Relaxed crystal structures

BiOF (R-3m), relaxed in PBE:
{"group": "R-3m", "cell": {"a": 4.02, "c": 20.646}, "sites": [["Bi", "6c", 0, 0, 0.238], ["O", "6c", 0, 0, 0.129], ["F", "6c", 0, 0, 0.3802]]}

BiOF (P4/mmm), relaxed in PBE:
{"group": "P4/mmm", "cell": {"a": 4.01, "c": 12.147}, "sites": [["Bi", "1a", 0, 0, 0], ["Bi", "2h", 0.5, 0.5, 0.2112], ["Bi", "1b", 0, 0, 0.5], ["O", "4i", 0, 0.5, 0.123], ["F", "4i", 0, 0.5, 0.3902]]}

BiOF (P4/nmm), relaxed in PBE:
{"group": "P4/nmm", "origin": 2, "cell": {"a": 4.02, "c": 19.963}, "sites": [["O", "2a", 0.75, 0.25, 0], ["Bi", "2c", 0.25, 0.25, 0.0634], ["O", "4f", 0.75, 0.25, 0.151], ["Bi", "2c", 0.25, 0.25, 0.8018], ["F", "4f", 0.75, 0.25, 0.3633], ["Bi", "2c", 0.25, 0.25, 0.417], ["F", "2b", 0.75, 0.25, 0.5]]}

BiOF (P4mm), relaxed in PBE:
{"group": "P4mm", "cell": {"a": 4.013, "c": 18.149}, "sites": [["Bi", "1a", 0, 0, 0], ["O", "2c", 0.5, 0, 0.0788], ["Bi", "1b", 0.5, 0.5, 0.14], ["F", "2c", 0.5, 0, 0.2511], ["Bi", "1a", 0, 0, 0.3283], ["O", "2c", 0.5, 0, 0.4069], ["Bi", "1b", 0.5, 0.5, 0.4682], ["F", "2c", 0.5, 0, 0.5792], ["Bi", "1a", 0, 0, 0.6569], ["F", "2c", 0.5, 0, 0.7263], ["Bi", "1b", 0.5, 0.5, 0.8572], ["O", "2c", 0.5, 0, 0.9139]]}

BiOF (I4mm), relaxed in PBE:
{"group": "I4mm", "cell": {"a": 4.007, "c": 36.609}, "sites": [["Bi", "2a", 0, 0, 0], ["O", "4b", 0.5, 0, 0.0381], ["Bi", "2a", 0, 0, 0.5693], ["F", "4b", 0.5, 0, 0.1222], ["Bi", "2a", 0, 0, 0.1618], ["O", "4b", 0.5, 0, 0.1998], ["Bi", "2a", 0, 0, 0.731], ["F", "4b", 0.5, 0, 0.2839], ["Bi", "2a", 0, 0, 0.3237], ["F", "4b", 0.5, 0, 0.3573], ["Bi", "2a", 0, 0, 0.4285], ["O", "4b", 0.5, 0, 0.4562]]}

BiOF (P4mm), relaxed in PBE:
{"group": "P4mm", "cell": {"a": 3.993, "c": 18.434}, "sites": [["Bi", "1a", 0, 0, 0], ["O", "2c", 0.5, 0, 0.0774], ["Bi", "1b", 0.5, 0.5, 0.1384], ["F", "2c", 0.5, 0, 0.2469], ["Bi", "1a", 0, 0, 0.3239], ["O", "2c", 0.5, 0, 0.401], ["Bi", "1b", 0.5, 0.5, 0.462], ["F", "2c", 0.5, 0, 0.5749], ["Bi", "1b", 0.5, 0.5, 0.6541], ["F", "2c", 0.5, 0, 0.7227], ["Bi", "1b", 0.5, 0.5, 0.8584], ["O", "2c", 0.5, 0, 0.9145]]}

BiOF (I4mm), relaxed in PBE:
{"group": "I4mm", "cell": {"a": 3.982, "c": 37.146}, "sites": [["Bi", "2a", 0, 0, 0], ["O", "4b", 0.5, 0, 0.0393], ["Bi", "2a", 0, 0, 0.5691], ["F", "4b", 0.5, 0, 0.1272], ["Bi", "2a", 0, 0, 0.6651], ["O", "4b", 0.5, 0, 0.2042], ["Bi", "2a", 0, 0, 0.234], ["F", "4b", 0.5, 0, 0.2922], ["Bi", "2a", 0, 0, 0.3303], ["F", "4b", 0.5, 0, 0.3655], ["Bi", "2a", 0, 0, 0.43], ["O", "4b", 0.5, 0, 0.4584]]}

BiOF (P4mm), relaxed in PBE:
{"group": "P4mm", "cell": {"a": 3.95, "c": 18.672}, "sites": [["Bi", "1a", 0, 0, 0], ["O", "2c", 0.5, 0, 0.0759], ["Bi", "1b", 0.5, 0.5, 0.1373], ["F", "1a", 0, 0, 0.2053], ["F", "1b", 0.5, 0.5, 0.2933], ["Bi", "1a", 0, 0, 0.3303], ["O", "2c", 0.5, 0, 0.4032], ["Bi", "1b", 0.5, 0.5, 0.4637], ["F", "2c", 0.5, 0, 0.5734], ["Bi", "1b", 0.5, 0.5, 0.6532], ["F", "2c", 0.5, 0, 0.7206], ["Bi", "1b", 0.5, 0.5, 0.8581], ["O", "2c", 0.5, 0, 0.9139]]}

BiOF (Imm2), relaxed in PBE:
{"group": "Imm2", "cell": {"a": 4.086, "b": 3.935, "c": 30.689}, "sites": [["Bi", "2a", 0, 0, 0], ["O", "2b", 0, 0.5, 0.047], ["O", "2b", 0, 0.5, 0.5466], ["Bi", "2a", 0, 0, 0.583], ["F", "2b", 0, 0.5, 0.6523], ["O", "2b", 0, 0.5, 0.1516], ["Bi", "2a", 0, 0, 0.1857], ["F", "2b", 0, 0.5, 0.2541], ["F", "2b", 0, 0.5, 0.7489], ["Bi", "2a", 0, 0, 0.7973], ["F", "2b", 0, 0.5, 0.3391], ["F", "2b", 0, 0.5, 0.8381], ["Bi", "2a", 0, 0, 0.4156], ["O", "2b", 0, 0.5, 0.4509], ["O", "2b", 0, 0.5, 0.9476]]}

BiOF (R-3m), relaxed in PBE:
{"group": "R-3m", "cell": {"a": 4.039, "c": 41.95}, "sites": [["Bi", "3a", 0, 0, 0], ["Bi", "6c", 0, 0, 0.2609], ["Bi", "3b", 0, 0, 0.5], ["O", "6c", 0, 0, 0.0627], ["O", "6c", 0, 0, 0.3118], ["F", "6c", 0, 0, 0.1803], ["F", "6c", 0, 0, 0.4455]]}
